Relaxed structures: P4/mmm TlAlF4(001) on P21/c TaON(100)

2 cells of TlAlF4(001) on 1 of TaON(100), with [1-10] along [010]; the film is strained by +1.0% and −1.8% in the plane and +0.5% along its normal. The learned potential PET-MAD placed the film on the substrate, for up to three pairs of terminations. DFT then relaxed up to 6 Å on each side of the interface, with the rest of the substrate held and the rest of the film rigid, and the same atoms of each slab alone.

The interface (6 Al, 24 F, 16 N, 16 O, 16 Ta and 6 Tl atoms), relaxed in r2SCAN+rVV10:
84
Lattice="5.0313 0 0 0 5.1739 0 0 0 51.84" pbc="T T F"
O 1.169 0.209 6.685
O 1.349 2.797 6.684
Ta 2.158 1.401 7.827
Ta 0.357 3.987 7.83
N 3.767 0.172 8.418
N 3.779 2.757 8.42
N 1.295 0.059 9.172
N 1.22 2.645 9.172
Ta 4.754 1.399 9.787
Ta 2.793 3.986 9.784
O 3.395 2.288 10.912
O 4.152 4.875 10.911
O 0.858 1.373 11.565
O 1.659 3.96 11.564
Ta 2.291 2.242 12.669
Ta 0.225 4.829 12.669
N 3.742 0.995 13.4
N 3.805 3.582 13.4
N 1.29 0.886 13.959
N 1.226 3.473 13.959
Ta 4.807 2.226 14.691
Ta 2.74 4.813 14.691
O 4.168 0.496 15.815
O 3.379 3.083 15.815
O 0.864 2.208 16.433
O 1.652 4.795 16.433
Ta 0.225 0.478 17.557
Ta 2.291 3.065 17.557
N 3.742 1.818 18.288
N 3.805 4.405 18.288
N 1.29 1.709 18.847
N 1.226 4.296 18.847
Ta 2.74 0.463 19.579
Ta 4.807 3.049 19.579
O 4.176 1.32 20.692
O 3.37 3.907 20.692
O 1.64 0.434 21.333
O 0.872 3.022 21.336
Ta 0.265 1.306 22.457
Ta 2.253 3.892 22.453
N 3.796 0.064 23.074
N 3.738 2.644 23.075
N 1.281 2.548 23.82
N 1.237 5.136 23.817
Ta 2.87 1.337 24.438
Ta 4.685 3.928 24.405
O 3.941 2.464 25.55
O 3.687 5.057 25.561
Tl 0.853 1.267 27.178
F 3.706 1.266 28.142
F 0.697 3.803 28.084
F 1.955 2.269 29.672
F 2.382 4.894 29.671
Al 0.925 3.793 29.838
Al 3.445 1.204 29.873
F 4.923 0.125 30.034
F 4.491 2.707 30.076
F 3.24 1.158 31.619
F 1.151 3.759 31.593
Tl 0.927 1.17 32.993
Tl 3.443 3.757 32.993
F 3.44 1.17 34.365
F 0.924 3.757 34.365
Al 3.439 1.171 36.141
F 2.182 2.465 36.141
F 4.696 2.466 36.141
Al 0.924 3.758 36.141
F 2.18 5.053 36.141
F 4.698 5.052 36.141
F 3.44 1.171 37.917
F 0.924 3.757 37.917
Tl 0.927 1.17 39.288
Tl 3.443 3.757 39.288
F 3.453 1.201 40.668
F 0.916 3.734 40.66
F 1.952 0.104 42.384
Al 3.437 1.175 42.437
F 4.919 2.249 42.449
F 2.419 2.71 42.441
Al 0.92 3.763 42.426
F 4.453 4.815 42.419
F 3.416 1.151 44.2
F 0.929 3.79 44.193
Tl 3.435 3.759 45.106

The strained slab of P4/mmm TlAlF4(001) alone (6 Al, 24 F and 6 Tl atoms), relaxed in r2SCAN+rVV10:
36
Lattice="5.0313 0 0 0 5.1739 0 0 0 32" pbc="T T F"
Tl 0.909 1.158 7.076
F 0.857 3.699 7.949
F 3.439 1.254 7.956
F 2.38 4.841 9.646
F 4.918 0.127 9.68
Al 3.417 1.178 9.719
F 1.916 2.228 9.742
Al 0.901 3.762 9.707
F 4.45 2.692 9.817
F 3.401 1.102 11.482
F 0.944 3.825 11.473
Tl 0.914 1.169 12.851
Tl 3.43 3.756 12.851
F 3.427 1.169 14.223
F 0.912 3.756 14.223
Al 3.427 1.17 15.999
F 2.17 2.464 15.998
F 4.684 2.465 15.998
Al 0.911 3.757 15.999
F 2.168 5.051 15.998
F 4.685 5.051 15.998
F 3.427 1.169 17.775
F 0.912 3.756 17.775
Tl 0.914 1.169 19.146
Tl 3.43 3.756 19.146
F 3.44 1.2 20.526
F 0.903 3.733 20.517
F 1.94 0.103 22.242
Al 3.424 1.174 22.294
F 4.906 2.248 22.307
F 2.406 2.709 22.298
Al 0.908 3.762 22.284
F 4.44 4.814 22.277
F 3.403 1.15 24.058
F 0.916 3.789 24.051
Tl 3.422 3.758 24.964
